Relaxed surfaces of ThSiOs2 (Cmcm)

Miller indices refer to the conventional cell with roughly a = 4.2 Å, b = 17.1 Å, c = 4.2 Å. A slab's termination, or an adsorbate's site, needn't be the most stable one. Unless it was free, the lattice is the bulk crystal's, which may come from another functional.

A (010) slab (4 Os, 2 Si and 2 Th atoms), relaxed in RPBE with the first 4 atoms held:
8
Lattice="4.2573 0 0 0 4.3081 0 0 0 22.8832" pbc="T T F"
Th 1.064 0 6.857
Os 3.193 2.154 7.758
Os 1.064 2.154 8.953
Th 3.193 0 10.223
Si 1.064 2.154 11.453
Os 1.064 0 12.6
Os 3.193 2.154 12.646
Si 3.193 0 13.656

A (010) slab (4 Os, 2 Si and 2 Th atoms), relaxed in RPBE with the first 5 atoms held:
8
Lattice="4.2573 0 0 0 4.3081 0 0 0 22.8832" pbc="T T F"
Si 3.193 0 6.728
Os 3.193 2.154 7.737
Os 1.064 0 7.783
Si 1.064 2.154 8.93
Th 3.193 0 10.16
Os 1.064 2.154 11.532
Os 3.193 2.154 12.688
Th 1.064 0 13.59

A (010) slab with N added as an adsorbate (1 N, 8 Os, 4 Si and 4 Th atoms), relaxed in RPBE with the first 10 atoms held:
17
Lattice="4.2573 4.3081 0 -4.2573 4.3081 0 0 0 22.8832" pbc="T T F"
Si -1.064 4.308 6.728
Si 3.193 4.308 6.728
Os -1.064 2.154 7.737
Os -1.064 6.462 7.737
Os -3.193 4.308 7.783
Os 1.064 4.308 7.783
Si 1.064 2.154 8.93
Si 1.064 6.462 8.93
Th -1.064 4.308 10.16
Th 3.193 4.308 10.16
Os 1.064 2.103 11.517
Os 1.065 6.411 11.517
Os -1.064 1.758 12.615
Os -1.064 6.194 12.656
Th -3.166 4.071 13.645
Th 1.037 4.071 13.645
N -1.064 4.93 14.131

A (010) slab (8 Os, 4 Si and 4 Th atoms), relaxed in RPBE with the first 10 atoms held:
16
Lattice="4.2573 4.3081 0 -4.2573 4.3081 0 0 0 22.8832" pbc="T T F"
Si -1.064 4.308 6.728
Si 3.193 4.308 6.728
Os -1.064 2.154 7.737
Os -1.064 6.462 7.737
Os -3.193 4.308 7.783
Os 1.064 4.308 7.783
Si 1.064 2.154 8.93
Si 1.064 6.462 8.93
Th -1.064 4.308 10.16
Th 3.193 4.308 10.16
Os 1.064 2.164 11.509
Os 1.065 6.472 11.509
Os -1.064 1.817 12.641
Os -1.064 6.122 12.639
Th -3.194 4.126 13.553
Th 1.066 4.126 13.553

A (131) slab (12 Os, 6 Si and 6 Th atoms), relaxed in RPBE:
24
Lattice="6.0567 0 0 1.4603 9.6319 0 0 0 22.5133" pbc="T T F"
Si 5.242 4.25 8.047
Os 6.913 8.313 8.412
Th 2.203 5.444 8.596
Os 3.621 2.599 8.694
Os 0.929 2.662 8.676
Os 5.29 6.54 8.836
Th 3.739 9.359 8.829
Si 5.332 0.942 9.291
Si 2.294 3.058 10.622
Os 3.852 6.879 10.786
Os 0.801 1.228 11.245
Th 5.334 4.108 11.216
Os 3.867 1.264 11.269
Th 6.851 8.016 11.297
Os 2.277 5.244 11.727
Si 3.834 9.066 11.891
Si 5.393 1.55 13.222
Th 2.39 2.765 13.684
Os 6.895 5.584 13.677
Os 2.507 9.524 13.82
Os 5.199 9.461 13.837
Th 3.925 6.68 13.917
Os 5.273 3.81 14.101
Si 6.943 7.873 14.466

A (131) slab with N added as an adsorbate (1 N, 12 Os, 6 Si and 6 Th atoms), relaxed in RPBE with the first 13 atoms held:
25
Lattice="6.0567 0 0 1.4603 9.6319 0 0 0 22.5133" pbc="T T F"
Si 5.242 4.25 6.797
Os 6.913 8.313 7.162
Th 2.203 5.444 7.346
Os 3.621 2.599 7.444
Os 0.929 2.662 7.426
Os 5.29 6.54 7.586
Th 3.739 9.359 7.579
Si 5.332 0.942 8.041
Si 2.294 3.058 9.372
Os 3.852 6.879 9.536
Os 0.801 1.228 9.995
Os 3.867 1.264 10.019
Th 5.334 4.108 9.966
Th 6.842 8.043 10.009
Os 2.285 5.268 10.454
Si 3.823 9.051 10.634
Si 5.423 1.611 11.96
Os 6.86 5.6 12.324
Os 2.489 9.508 12.56
Os 5.146 9.562 12.563
Th 2.352 2.786 12.661
Th 3.758 6.567 12.825
Os 5.437 3.806 13.055
Si 6.817 7.924 13.167
N 3.81 4.296 13.758

A (131) slab with N added as an adsorbate (1 N, 12 Os, 6 Si and 6 Th atoms), relaxed in RPBE with the first 13 atoms held:
25
Lattice="6.0567 0 0 1.4603 9.6319 0 0 0 22.5133" pbc="T T F"
Si 5.242 4.25 6.797
Os 6.913 8.313 7.162
Th 2.203 5.444 7.346
Os 3.621 2.599 7.444
Os 0.929 2.662 7.426
Os 5.29 6.54 7.586
Th 3.739 9.359 7.579
Si 5.332 0.942 8.041
Si 2.294 3.058 9.372
Os 3.852 6.879 9.536
Os 0.801 1.228 9.995
Os 3.867 1.264 10.019
Th 5.334 4.108 9.966
Th 6.861 8.001 9.971
Os 2.27 5.254 10.438
Si 3.822 9.076 10.669
Si 5.396 1.697 11.913
Os 0.868 5.587 12.385
Th 2.448 2.908 12.578
Os 2.381 9.612 12.596
Os 5.327 9.566 12.595
Th 3.899 6.682 12.677
Os 5.242 3.912 12.907
Si 6.934 7.849 13.209
N 2.397 0.694 13.607

A (150) slab (12 Os, 6 Si and 6 Th atoms), relaxed in RPBE:
24
Lattice="4.2573 0 0 0 13.7163 0 0 0 22.3144" pbc="T T F"
Os 3.193 11.209 7.911
Os 1.064 5.343 8.169
Si 3.193 13.588 8.18
Th 3.193 7.955 8.665
Si 1.064 10.397 8.664
Th 1.064 2.39 8.776
Os 1.064 12.875 9.049
Os 3.193 4.775 9.079
Os 3.193 0.835 10.424
Os 1.064 8.797 10.546
Th 3.193 11.281 10.92
Si 3.193 3.236 11.001
Si 1.064 13.677 11.314
Th 1.064 5.633 11.394
Os 3.193 8.117 11.768
Os 1.064 2.362 11.89
Os 1.064 12.139 13.235
Os 3.193 4.039 13.265
Th 3.193 0.807 13.539
Th 1.064 8.959 13.649
Si 3.193 6.516 13.65
Si 1.064 3.326 14.134
Os 3.193 11.571 14.145
Os 1.064 5.705 14.404

A (150) slab with N added as an adsorbate (1 N, 24 Os, 12 Si and 12 Th atoms), relaxed in RPBE with the first 24 atoms held:
49
Lattice="8.5146 0 0 0 13.7163 0 0 0 22.3144" pbc="T T F"
Os 3.193 11.209 6.661
Os 7.45 11.209 6.661
Os 1.064 5.343 6.919
Os 5.322 5.343 6.919
Si 3.193 13.588 6.93
Si 7.45 13.588 6.93
Th 3.193 7.955 7.415
Th 7.45 7.955 7.415
Si 1.064 10.397 7.414
Si 5.322 10.397 7.414
Th 1.064 2.39 7.526
Th 5.322 2.39 7.526
Os 3.193 4.775 7.829
Os 7.45 4.775 7.829
Os 1.064 12.875 7.799
Os 5.322 12.875 7.799
Os 3.193 0.835 9.174
Os 7.45 0.835 9.174
Os 1.064 8.797 9.296
Os 5.322 8.797 9.296
Th 3.193 11.281 9.67
Th 7.45 11.281 9.67
Si 3.193 3.236 9.751
Si 7.45 3.236 9.751
Th 1.052 5.658 10.094
Th 5.334 5.658 10.094
Si 1.074 13.672 10.093
Si 5.312 13.672 10.093
Os 3.193 8.068 10.428
Os 1.052 2.367 10.627
Os 5.334 2.367 10.627
Os 7.45 8.418 10.652
Os 3.193 3.978 12.032
Os 7.45 4.073 11.992
Os 1.015 12.123 12.012
Os 5.371 12.123 12.012
Th 7.45 0.699 12.287
Th 3.193 0.909 12.3
Si 3.193 6.416 12.302
Os 7.45 10.815 12.323
Si 7.45 6.574 12.358
Th 1.259 8.819 12.717
Th 5.125 8.819 12.718
Os 3.193 11.51 12.842
Si 1.027 3.274 12.891
Si 5.359 3.275 12.891
Os 1.054 5.68 13.097
Os 5.332 5.681 13.097
N 3.193 9.795 13.618

A (150) slab (24 Os, 12 Si and 12 Th atoms), relaxed in RPBE with the first 24 atoms held:
48
Lattice="8.5146 0 0 0 13.7163 0 0 0 22.3144" pbc="T T F"
Os 3.193 11.209 6.661
Os 7.45 11.209 6.661
Os 1.064 5.343 6.919
Os 5.322 5.343 6.919
Si 3.193 13.588 6.93
Si 7.45 13.588 6.93
Th 3.193 7.955 7.415
Th 7.45 7.955 7.415
Si 1.064 10.397 7.414
Si 5.322 10.397 7.414
Th 1.064 2.39 7.526
Th 5.322 2.39 7.526
Os 3.193 4.775 7.829
Os 7.45 4.775 7.829
Os 1.064 12.875 7.799
Os 5.322 12.875 7.799
Os 3.193 0.835 9.174
Os 7.45 0.835 9.174
Os 1.064 8.797 9.296
Os 5.322 8.797 9.296
Th 3.193 11.281 9.67
Th 7.45 11.281 9.67
Si 3.193 3.236 9.751
Si 7.45 3.236 9.751
Th 1.063 5.656 10.114
Th 5.323 5.656 10.114
Si 1.067 13.676 10.08
Si 5.318 13.676 10.08
Os 3.193 8.098 10.508
Os 1.057 2.366 10.639
Os 5.329 2.366 10.639
Os 7.45 8.392 10.702
Os 3.193 3.997 12.029
Os 7.45 4.07 11.999
Os 0.984 12.154 12.032
Os 5.402 12.154 12.031
Th 7.45 0.706 12.278
Th 3.193 0.821 12.299
Si 3.193 6.446 12.356
Si 7.45 6.565 12.387
Os 7.45 10.849 12.38
Th 1.195 8.857 12.565
Th 5.19 8.857 12.566
Os 3.193 11.543 12.735
Si 1.042 3.294 12.889
Si 5.344 3.294 12.889
Os 1.052 5.696 13.123
Os 5.334 5.696 13.123
